Relaxed structures: amorphous Si80Al20 oxynitride with 60% N

A learned potential made each cell by melting and quenching, and DFT then relaxed it at 0 K.

A cell of the glass, with its volume free (Al8N36O24Si33), relaxed in r2SCAN+rVV10:
101
Lattice="10.6602 0 0 0 10.6602 0 0 0 10.6602" pbc="T T T"
Si 5.282 7.989 0.094
O 5.794 9.525 0.111
N 9.576 2.452 0.168
Si 6.547 0.221 0.501
O 3.799 8.071 0.834
N 6.373 6.949 0.915
N 8.092 0.37 1.126
Si 2.427 4.466 1.111
O 2.342 1.238 1.235
N 5.572 1.513 1.157
O 0.017 10.115 1.17
N 1.638 5.998 1.269
N 10.217 4.447 1.446
N 4.079 5.291 1.428
Si 3.017 6.923 1.648
Si 9.403 2.992 1.827
Al 9.532 0.159 2.25
Si 0.251 5.763 2.346
Si 6.926 6.813 2.431
O 10.063 7.122 2.366
Si 1.693 2.045 2.511
N 7.821 3.056 2.531
N 2.352 3.589 2.535
Si 6.338 2.091 2.563
N 10.502 1.875 2.8
Si 4.81 4.685 2.972
O 5.177 3.134 3.075
N 6.383 5.36 3.058
N 2.831 7.488 3.216
N 7.67 7.868 3.444
Al 9.555 8.317 3.518
O 6.551 0.966 3.682
Si 7.509 4.279 3.728
N 9.064 10.111 3.83
N 0.675 5.231 4.034
O 8.807 5.203 3.974
N 1.887 1.84 4.255
Al 2.179 4.18 4.308
O 5.182 7.552 4.288
Si 2.068 8.466 4.422
N 3.954 5.121 4.48
Si 3.759 6.841 4.517
Si 0.158 1.848 4.619
N 0.43 8.55 4.587
O 2.719 9.97 4.609
Si 6.62 8.07 4.758
O 4.508 1.196 4.869
Si 10.019 4.792 4.999
Si 2.973 0.818 5.139
O 7.102 3.66 5.151
Si 6.061 0.747 5.269
Si 8.325 10.221 5.326
N 9.971 3.116 5.399
N 6.537 9.644 5.438
O 2.77 7.51 5.604
O 0.173 0.596 5.671
O 7.144 7.12 5.938
Si 0.086 9.589 5.88
N 7.78 1.043 5.982
Al 8.273 2.779 6.102
O 2.397 3.928 6.063
Si 3.841 4.508 6.42
O 9.3 5.448 6.49
N 9.204 9.301 6.453
N 2.841 1.132 6.877
Si 7.863 6.333 7.094
N 5.55 0.686 7.157
N 4.834 3.345 7.226
O 3.977 5.88 7.222
N 1.263 9.468 7.163
Si 5.806 9.593 7.166
N 4.618 8.561 7.277
O 0.622 6.776 7.482
O 6.77 5.27 7.581
Si 4.269 1.738 7.687
Si 1.795 0.247 7.815
O 7.531 2.825 7.763
Al 7.382 0.861 7.939
Si 6.273 3.863 8.128
Si 4.103 7.268 8.136
O 7.151 9.627 8.106
Si 10.032 5.979 8.154
Si 1.225 8.08 8.21
N 8.713 7.103 8.302
Al 8.878 9.011 8.278
O 2.638 7.662 8.806
N 9.24 0.108 9.125
N 10.243 4.703 9.1
O 0.125 8.601 9.309
N 1.521 0.631 9.399
N 4.022 1.788 9.464
N 5.061 6.891 9.479
N 6.867 1.245 9.715
N 5.906 3.893 9.837
Al 0.122 10.193 10.119
Si 8.612 1.142 10.306
Si 2.433 1.797 10.308
Si 5.519 2.272 10.262
Si 10.62 3.864 10.433
N 1.776 3.435 10.509
Al 5.491 5.517 10.622

A cell of the glass, with its volume free (Al8N36O24Si33), relaxed in r2SCAN+rVV10:
101
Lattice="10.5566 0 0 0 10.5566 0 0 0 10.5566" pbc="T T T"
Si 9.131 1.028 0.053
N 1.073 9.159 0.221
Si 2.111 10.454 0.195
N 8.821 9.719 0.325
N 7.749 7.099 0.583
N 5.755 8.51 0.646
O 7.835 1.719 0.769
O 5.365 2.761 0.788
Si 6.084 6.813 0.78
Si 5.169 10.12 0.84
N 9.701 4.983 0.907
N 3.114 4.749 1.072
N 3.473 10.436 1.123
N 10.504 0.777 1.205
Si 10.277 9.588 1.26
N 1.183 6.692 1.427
Al 4.324 3.59 1.84
O 5.822 5.698 1.931
O 6.028 0.171 2.083
Si 2.495 5.915 2.126
Si 9.405 4.431 2.439
O 7.866 3.93 2.555
O 3.496 7.154 2.554
N 10.344 8.796 2.738
Si 10.476 1.38 2.848
Al 3.036 0.445 2.864
O 3.717 2.116 2.901
Al 0.311 7.074 2.937
N 0.017 3.191 2.96
Al 7.137 0.637 3.346
O 1.376 0.844 3.365
O 9.586 5.807 3.423
Si 5.576 5.763 3.544
N 9.059 0.533 3.582
N 4.566 4.329 3.584
N 1.866 5.425 3.713
N 5.741 7.571 3.657
Si 4.108 8.119 3.724
O 3.757 9.676 3.728
O 6.446 2.17 3.966
Si 7.231 3.576 4.016
Si 1.061 3.903 4.134
Si 9.634 9.529 4.129
Si 4.008 2.886 4.356
N 6.697 5.105 4.688
N 8.528 8.268 4.664
Si 6.847 8.361 4.744
O 6.478 10.008 4.673
O 8.567 3.258 4.843
O 0.593 7.158 4.887
N 2.367 3.132 5.022
Al 9.416 6.706 5.014
Si 2.128 6.489 5.168
N 3.551 7.482 5.233
O 0.168 9.639 5.34
N 4.271 1.688 5.61
N 0.244 4.162 5.669
Al 5.538 0.368 6.008
Si 9.222 3.941 6.11
Si 2.666 1.681 6.246
O 8.642 5.624 6.238
Si 6.883 5.842 6.231
N 6.372 7.453 6.159
O 2.087 0.202 6.485
Si 1.716 4.038 6.553
Si 4.758 7.951 6.634
N 2.118 5.675 6.703
Si 0.979 9.581 6.739
N 6.87 0.658 7.221
O 1.844 8.249 7.235
N 4.952 9.553 7.162
N 8.596 3.14 7.405
N 1.964 2.654 7.461
N 6.387 5.083 7.674
N 4.237 6.916 7.838
Si 2.522 6.909 7.891
O 10.464 9.73 7.903
Si 7.836 1.72 8.028
Si 6.233 10.023 8.333
Si 7.602 4.121 8.485
Si 5.013 5.621 8.604
N 7.406 8.851 8.839
O 3.796 4.566 8.947
O 8.794 0.756 8.979
Al 9.29 9.07 8.975
Al 1.252 2.4 9.108
N 6.894 2.728 9.102
N 8.827 4.983 9.231
N 2.211 6.662 9.536
O 2.009 0.958 9.604
N 1.19 4.149 9.611
N 10.02 7.412 9.759
N 5.791 0.324 9.932
O 10.07 2.459 9.962
Si 2.59 5.004 10.007
Si 10.119 4.109 10.072
O 5.571 5.987 10.054
Si 8.982 6.241 10.413
Si 6.38 1.903 10.477
Si 1.012 7.451 10.471
Si 7.396 8.706 10.548

A cell of the glass, with its volume free (Al8N36O24Si33), relaxed in r2SCAN+rVV10:
101
Lattice="10.6868 0 0 0 10.6868 0 0 0 10.6868" pbc="T T T"
N 7.884 8.079 0.198
O 3.714 0.415 0.442
Si 6.588 9.212 0.592
Si 2.331 1.337 0.693
O 7.092 2.47 0.67
Al 10.255 1.111 0.827
N 1.069 0.2 0.928
Si 9.294 7.373 0.897
N 5.039 8.585 0.877
Si 1.142 9.173 1.022
Si 3.663 7.495 1.135
N 0.801 4.197 1.235
O 3.659 4.088 1.413
Si 4.997 4.949 1.364
Si 7.51 1.305 1.683
N 10.388 8.447 1.726
N 8.81 5.94 1.755
N 2.6 8.67 1.784
Al 4.008 9.866 1.752
N 6.829 10.433 1.753
O 4.444 6.348 1.972
N 9.172 1.235 2.194
Si 2.28 3.736 2.199
Si 10.276 5.041 2.231
N 2.551 2.035 2.263
O 6.311 4.64 2.262
Si 7.759 5.025 2.843
N 9.172 3.909 3.09
N 4.518 0.121 3.206
N 7.01 1.803 3.277
N 0.24 6.221 3.299
Si 6.218 0.237 3.395
Si 10.535 7.881 3.372
Si 8.703 2.248 3.483
Si 3.257 1.219 3.636
O 2.137 4.327 3.671
O 9.143 8.256 4.145
O 0.97 8.757 4.172
O 1.962 0.479 4.286
N 7.481 5.093 4.535
Al 1.302 5.543 4.603
O 3.981 2.143 4.749
N 6.938 10.081 4.715
Al 8.766 9.744 4.885
N 9.15 2.286 5.149
Al 9.187 4.444 5.062
Si 1.148 10.045 5.112
O 4.669 4.627 5.344
O 2.149 6.787 5.504
Si 6.282 4.498 5.574
N 10.274 10.591 5.611
N 0.08 4.817 5.802
N 6.362 2.697 6.043
Si 6.051 9.8 6.149
Si 4.764 1.91 6.167
N 4.663 0.11 6.443
Si 10.257 1.444 6.382
Si 7.976 2.46 6.442
O 5.757 8.201 6.417
O 2.009 9.84 6.484
O 8.527 4.049 6.77
Si 3.907 4.485 6.817
O 2.227 4.701 7.005
Si 2.354 6.471 7.043
N 0.937 2.275 7.068
Si 0.678 3.986 7.122
N 6.474 5.389 7.062
O 7.083 10.535 7.221
N 3.916 2.873 7.313
Si 3.347 10.06 7.35
N 4.007 6.128 7.4
Si 5.574 6.825 7.377
N 8.994 1.667 7.547
Si 7.815 4.898 8.009
N 1.211 6.982 8.219
Al 2.467 2.145 8.279
N 3.506 8.714 8.35
O 3.23 0.558 8.524
N 8.774 6.236 8.533
O 8.422 8.916 8.52
N 0.298 4.47 8.816
Si 7.479 10.227 8.756
Si 10.509 6.138 8.947
N 6.174 7.244 8.897
N 7.639 3.52 9.06
Si 8.79 2.169 9.169
Si 7.802 7.541 9.188
Si 2.237 7.913 9.279
O 5.325 2.133 9.544
Al 4.779 8.164 9.629
Al 4.705 0.562 9.662
O 8.198 0.685 9.702
N 6.058 9.93 9.696
N 2.047 2.483 10.092
Si 6.328 3.226 10.125
O 1.198 8.837 10.1
N 10.011 2.401 10.28
Si 0.641 3.492 10.271
N 3.311 7.043 10.259
O 10.333 6.704 10.465
O 5.607 4.619 10.555

A cell of the glass, with its volume free (Al8N36O24Si33), relaxed in r2SCAN+rVV10:
101
Lattice="10.3734 0 0 0 10.3734 0 0 0 10.3734" pbc="T T T"
Si 7.064 9.537 0.032
N 7.282 0.85 0.134
Si 7.077 4.894 0.09
Si 5.632 7.669 0.092
O 8.761 4.868 0.269
Si 3.467 5.438 0.295
O 6.538 6.346 0.527
N 4.627 1.646 0.731
Si 6.267 1.916 1.042
N 6.536 3.612 1.111
O 2.319 0.436 1.301
N 6.042 8.832 1.281
Si 1.841 9.264 1.301
N 9.215 2.048 1.503
Si 9.297 8.611 1.511
O 2.363 2.828 1.625
Si 9.586 3.807 1.578
O 0.296 9.445 1.579
Si 3.376 1.516 1.877
N 3.12 5.426 1.997
O 9.574 7.122 2.036
O 2.708 8.313 2.279
O 0.533 4.43 2.38
N 8.232 9.661 2.441
Si 2.115 4.167 2.684
Si 8.407 0.982 2.794
N 6.668 1.734 2.809
Si 6.911 3.652 2.842
N 8.439 4.357 2.798
Si 6.766 8.807 2.819
Si 3.223 6.883 2.96
O 7.264 7.233 3.214
Al 8.895 6.081 3.258
N 3.806 1.357 3.501
N 4.635 7.225 3.829
Si 5.436 0.996 3.974
N 5.901 4.317 4.01
Al 6.079 6.177 4.008
N 5.761 9.676 3.986
O 2.074 6.721 4.12
N 2.539 3.745 4.248
O 0.327 8.738 4.201
N 8.781 1.057 4.429
O 1.184 1.255 4.431
Si 2.61 2.07 4.661
Si 1.717 8.141 4.832
N 9.634 6.163 4.916
Si 4.749 8.549 4.95
Si 10.15 1.692 5.165
Si 9.736 7.799 5.225
O 5.484 1.681 5.431
O 10.171 3.245 5.402
N 3.1 8.944 5.399
N 8.306 8.544 5.635
N 6.846 6.017 5.685
Si 6.133 4.486 5.758
Al 10.187 4.814 6.013
Al 8.248 10.359 5.95
Al 2.929 4.157 6.075
O 0.795 7.784 6.227
N 2.855 2.279 6.328
Si 7.168 7.474 6.449
N 5.64 8.333 6.438
N 7.132 3.253 6.572
O 9.763 0.915 6.652
N 4.648 4.625 6.709
O 1.492 5.121 6.732
Si 6.154 1.841 6.941
Si 2.889 9.171 7.145
N 6.913 0.352 7.21
N 1.678 10.334 7.484
Si 2.894 1.198 7.632
Al 1.275 6.697 7.552
N 4.123 10.283 7.612
O 9.396 4.515 7.718
Si 5.686 9.567 7.67
N 2.793 7.65 7.888
Si 0.113 0.179 8.015
Si 7.944 3.778 7.973
O 7.808 7.337 7.952
O 9.597 9.22 7.974
N 5.237 2.434 8.306
Si 5.175 4.218 8.291
N 6.764 4.729 8.794
N 10.311 6.767 8.81
Si 9.085 7.916 8.814
N 2.639 1.963 9.147
O 8.337 2.652 9.063
N 6.005 8.858 9.217
Al 10.12 5.063 9.403
N 10.286 0.968 9.515
Si 2.73 7.46 9.53
Si 4.152 2.458 9.638
N 4.205 4.209 9.761
O 2.072 5.911 9.849
Si 8.837 1.568 10.176
Al 1.216 2.085 10.242
O 2.008 8.736 10.173
N 8.559 8.632 10.317
O 0.347 3.646 10.371
N 4.128 6.991 10.357
